Relaxed structures: I4/mcm Ni2B(101) on Fm-3m TaN(100)

5 cells of Ni2B(101) on 8 of TaN(100), with [10-1] along [011]; the film is strained by +0.9% and −4.0% in the plane and +2.0% along its normal. The learned potential PET-MAD placed the film on the substrate, for up to three pairs of terminations. DFT then relaxed up to 6 Å on each side of the interface, with the rest of the substrate held and the rest of the film rigid, and the same atoms of each slab alone.

The strained slab of I4/mcm Ni2B(101) alone (35 B and 70 Ni atoms), relaxed in r2SCAN+rVV10:
105
Lattice="-6.2063 0 0 -3.1032 -12.4126 0 0 0 24" pbc="T T F"
Ni -8.246 -11.349 6.942
Ni -5.143 -8.866 6.942
Ni -2.04 -6.384 6.942
Ni -5.143 -3.901 6.941
Ni -2.04 -1.419 6.942
B -6.392 -10.525 7.212
B -3.289 -8.043 7.212
B -6.392 -5.561 7.212
B -3.288 -3.078 7.212
B -0.185 -0.595 7.212
Ni -4.548 -11.415 7.351
Ni -7.652 -8.932 7.352
Ni -4.548 -6.45 7.352
Ni -1.445 -3.967 7.351
Ni -4.548 -1.485 7.351
Ni -6.478 -12.188 8.469
Ni -3.375 -9.706 8.469
Ni -6.478 -7.223 8.469
Ni -3.375 -4.74 8.469
Ni -6.478 -2.258 8.469
B -7.711 -10.506 8.709
B -4.608 -8.023 8.708
B -1.505 -5.54 8.709
B -4.608 -3.058 8.708
B -1.505 -0.576 8.708
Ni -8.955 -12.173 9.026
Ni -5.852 -9.69 9.027
Ni -2.749 -7.208 9.027
Ni -5.852 -4.725 9.026
Ni -2.748 -2.242 9.026
Ni -4.682 -11.377 10.121
Ni -7.785 -8.895 10.121
Ni -4.682 -6.412 10.121
Ni -1.579 -3.929 10.121
Ni -4.682 -1.447 10.121
B -2.829 -10.535 10.387
B -5.933 -8.052 10.387
B -2.829 -5.57 10.386
B -5.933 -3.087 10.387
B -2.829 -0.605 10.387
Ni -7.172 -11.365 10.615
Ni -4.069 -8.883 10.614
Ni -7.172 -6.4 10.614
Ni -4.069 -3.918 10.614
Ni -0.966 -1.435 10.614
Ni -9.094 -12.174 11.745
Ni -5.991 -9.691 11.745
Ni -2.887 -7.209 11.745
Ni -5.991 -4.726 11.745
Ni -2.887 -2.244 11.745
B -4.135 -10.515 12.001
B -7.238 -8.032 12.001
B -4.135 -5.55 12.001
B -1.031 -3.067 12.001
B -4.134 -0.585 12.001
Ni -5.383 -12.175 12.257
Ni -8.487 -9.692 12.257
Ni -5.383 -7.21 12.257
Ni -2.28 -4.727 12.257
Ni -5.383 -2.245 12.257
Ni -7.304 -11.365 13.375
Ni -4.201 -8.883 13.375
Ni -7.304 -6.4 13.375
Ni -4.201 -3.918 13.375
Ni -1.097 -1.435 13.375
B -5.448 -10.537 13.628
B -2.345 -8.055 13.628
B -5.448 -5.572 13.628
B -2.345 -3.09 13.628
B -5.448 -0.607 13.628
Ni -3.589 -11.366 13.868
Ni -6.692 -8.883 13.868
Ni -3.589 -6.4 13.868
Ni -6.692 -3.918 13.868
Ni -3.589 -1.435 13.868
Ni -5.513 -12.179 14.957
Ni -8.616 -9.696 14.957
Ni -5.513 -7.214 14.957
Ni -2.41 -4.731 14.957
Ni -5.513 -2.249 14.957
B -6.766 -10.504 15.289
B -3.663 -8.021 15.289
B -6.766 -5.539 15.289
B -3.663 -3.056 15.289
B -0.56 -0.574 15.289
Ni -7.999 -12.191 15.528
Ni -4.896 -9.709 15.528
Ni -7.999 -7.226 15.528
Ni -4.896 -4.743 15.528
Ni -1.793 -2.261 15.528
Ni -3.718 -11.415 16.65
Ni -6.821 -8.933 16.65
Ni -3.718 -6.45 16.65
Ni -6.821 -3.968 16.65
Ni -3.718 -1.485 16.65
B -8.082 -10.523 16.795
B -4.979 -8.041 16.795
B -1.876 -5.558 16.795
B -4.979 -3.076 16.795
B -1.876 -0.593 16.795
Ni -6.24 -11.358 17.046
Ni -3.137 -8.875 17.046
Ni -6.24 -6.393 17.046
Ni -3.137 -3.91 17.046
Ni -6.24 -1.428 17.046
